Relaxed surfaces of NiTi11O24 (Pmma)

Miller indices refer to the conventional cell with roughly a = 6.5 Å, b = 8.8 Å, c = 12.9 Å. A slab's termination, or an adsorbate's site, needn't be the most stable one. Unless it was free, the lattice is the bulk crystal's, which may come from another functional.

A (001) slab with NO added as an adsorbate (1 N, 2 Ni, 49 O and 22 Ti atoms, net moment 1 μB), relaxed in r2SCAN with the first 51 atoms held:
74
Lattice="6.473 0 0 0 8.8393 0 0 0 27.0737" pbc="T T F"
O 4.855 0 6.057
O 4.855 2.921 6.078
O 4.855 5.918 6.078
Ti 4.855 1.444 7.142
Ti 4.855 4.42 7.122
Ti 4.855 7.395 7.142
O 0.397 4.42 7.238
O 2.839 4.42 7.238
O 0.417 1.425 7.283
O 2.82 1.425 7.283
O 0.417 7.414 7.283
O 2.82 7.414 7.283
Ni 1.618 0 7.511
Ti 1.618 2.931 7.604
Ti 1.618 5.908 7.604
O 4.855 0 8.612
O 4.855 2.955 8.612
O 4.855 5.884 8.612
O 1.618 0 9.303
O 1.618 2.97 9.379
O 1.618 5.869 9.379
Ti 4.855 0 10.422
Ti 4.855 2.944 10.423
Ti 4.855 5.895 10.423
O 3.585 1.473 10.62
O 6.124 1.473 10.62
O 3.58 4.42 10.647
O 6.13 4.42 10.647
O 3.585 7.366 10.62
O 6.124 7.366 10.62
Ti 1.618 1.468 10.734
Ti 1.618 7.372 10.734
Ti 1.618 4.42 10.846
O 1.618 0 11.874
O 1.618 2.919 11.926
O 1.618 5.921 11.926
O 4.855 2.919 12.647
O 4.855 5.921 12.647
O 4.855 0 12.7
Ti 4.855 4.42 13.727
Ti 4.855 1.468 13.839
Ti 4.855 7.372 13.839
O 0.343 4.42 13.926
O 2.893 4.42 13.926
O 0.349 1.473 13.954
O 2.888 1.473 13.954
O 0.349 7.366 13.954
O 2.888 7.366 13.954
Ti 1.618 0 14.152
Ti 1.618 2.944 14.151
Ti 1.618 5.895 14.151
O 4.856 0 15.174
O 4.853 2.976 15.214
O 4.852 5.859 15.202
O 1.62 0.013 16.007
O 1.619 2.947 16.005
O 1.618 5.885 16.003
Ti 4.846 2.909 16.99
Ti 4.85 5.927 16.974
Ni 4.856 0.002 17.145
O 3.628 7.374 17.341
O 6.086 7.372 17.334
Ti 1.613 7.471 17.347
O 3.632 1.46 17.354
O 6.078 1.464 17.355
Ti 1.604 4.328 17.369
O 3.622 4.426 17.371
O 6.095 4.427 17.365
Ti 1.614 1.456 17.501
O 1.621 2.96 18.543
O 1.615 8.809 18.547
O 1.627 5.901 18.621
N 1.894 5.748 20.126
O 2.094 6.75 20.638

A (001) slab with NO added as an adsorbate (1 N, 2 Ni, 49 O and 22 Ti atoms, net moment 1 μB), relaxed in r2SCAN with the first 51 atoms held:
74
Lattice="6.473 0 0 0 8.8393 0 0 0 27.0737" pbc="T T F"
O 4.855 0 6.057
O 4.855 2.921 6.078
O 4.855 5.918 6.078
Ti 4.855 1.444 7.142
Ti 4.855 4.42 7.122
Ti 4.855 7.395 7.142
O 0.397 4.42 7.238
O 2.839 4.42 7.238
O 0.417 1.425 7.283
O 2.82 1.425 7.283
O 0.417 7.414 7.283
O 2.82 7.414 7.283
Ni 1.618 0 7.511
Ti 1.618 2.931 7.604
Ti 1.618 5.908 7.604
O 4.855 0 8.612
O 4.855 2.955 8.612
O 4.855 5.884 8.612
O 1.618 0 9.303
O 1.618 2.97 9.379
O 1.618 5.869 9.379
Ti 4.855 0 10.422
Ti 4.855 2.944 10.423
Ti 4.855 5.895 10.423
O 3.585 1.473 10.62
O 6.124 1.473 10.62
O 3.58 4.42 10.647
O 6.13 4.42 10.647
O 3.585 7.366 10.62
O 6.124 7.366 10.62
Ti 1.618 1.468 10.734
Ti 1.618 7.372 10.734
Ti 1.618 4.42 10.846
O 1.618 0 11.874
O 1.618 2.919 11.926
O 1.618 5.921 11.926
O 4.855 2.919 12.647
O 4.855 5.921 12.647
O 4.855 0 12.7
Ti 4.855 4.42 13.727
Ti 4.855 1.468 13.839
Ti 4.855 7.372 13.839
O 0.343 4.42 13.926
O 2.893 4.42 13.926
O 0.349 1.473 13.954
O 2.888 1.473 13.954
O 0.349 7.366 13.954
O 2.888 7.366 13.954
Ti 1.618 0 14.152
Ti 1.618 2.944 14.151
Ti 1.618 5.895 14.151
O 4.861 2.977 15.203
O 4.841 5.863 15.205
O 4.844 8.838 15.229
O 1.621 2.952 15.978
O 1.649 5.889 15.977
O 1.646 8.837 15.978
Ti 4.861 2.933 16.969
Ti 4.891 5.892 16.969
Ni 4.889 0.022 17.127
O 3.664 1.459 17.331
O 6.076 1.452 17.339
O 6.092 4.431 17.348
O 6.086 7.388 17.26
Ti 1.636 1.462 17.425
O 3.648 4.418 17.362
Ti 1.583 7.388 17.425
O 3.671 7.396 17.423
Ti 1.648 4.426 17.462
O 1.599 0 18.53
O 1.635 2.926 18.513
O 1.625 5.919 18.515
N 4.522 8.405 19.186
O 3.794 0.096 19.842

A (001) slab (2 Ni, 48 O and 22 Ti atoms), relaxed in r2SCAN with the first 51 atoms held:
72
Lattice="6.473 0 0 0 8.8393 0 0 0 27.0737" pbc="T T F"
O 4.855 0 6.057
O 4.855 2.921 6.078
O 4.855 5.918 6.078
Ti 4.855 1.444 7.142
Ti 4.855 4.42 7.122
Ti 4.855 7.395 7.142
O 0.397 4.42 7.238
O 2.839 4.42 7.238
O 0.417 1.425 7.283
O 2.82 1.425 7.283
O 0.417 7.414 7.283
O 2.82 7.414 7.283
Ni 1.618 0 7.511
Ti 1.618 2.931 7.604
Ti 1.618 5.908 7.604
O 4.855 0 8.612
O 4.855 2.955 8.612
O 4.855 5.884 8.612
O 1.618 0 9.303
O 1.618 2.97 9.379
O 1.618 5.869 9.379
Ti 4.855 0 10.422
Ti 4.855 2.944 10.423
Ti 4.855 5.895 10.423
O 3.585 1.473 10.62
O 6.124 1.473 10.62
O 3.58 4.42 10.647
O 6.13 4.42 10.647
O 3.585 7.366 10.62
O 6.124 7.366 10.62
Ti 1.618 1.468 10.734
Ti 1.618 7.372 10.734
Ti 1.618 4.42 10.846
O 1.618 0 11.874
O 1.618 2.919 11.926
O 1.618 5.921 11.926
O 4.855 2.919 12.647
O 4.855 5.921 12.647
O 4.855 0 12.7
Ti 4.855 4.42 13.727
Ti 4.855 1.468 13.839
Ti 4.855 7.372 13.839
O 0.343 4.42 13.926
O 2.893 4.42 13.926
O 0.349 1.473 13.954
O 2.888 1.473 13.954
O 0.349 7.366 13.954
O 2.888 7.366 13.954
Ti 1.618 0 14.152
Ti 1.618 2.944 14.151
Ti 1.618 5.895 14.151
O 4.855 2.97 15.195
O 4.854 5.87 15.194
O 4.855 0 15.271
O 1.619 0 15.963
O 1.619 2.954 15.961
O 1.618 5.884 15.962
Ti 4.861 2.933 16.97
Ti 4.85 5.91 16.97
Ni 4.856 0.001 17.063
O 3.654 1.427 17.295
O 6.057 1.424 17.29
O 3.634 4.418 17.335
O 6.076 4.422 17.337
O 3.653 7.416 17.289
O 6.057 7.413 17.289
Ti 1.622 1.445 17.431
Ti 1.616 7.397 17.432
Ti 1.619 4.421 17.451
O 1.616 2.921 18.495
O 1.623 5.917 18.496
O 1.62 8.838 18.519
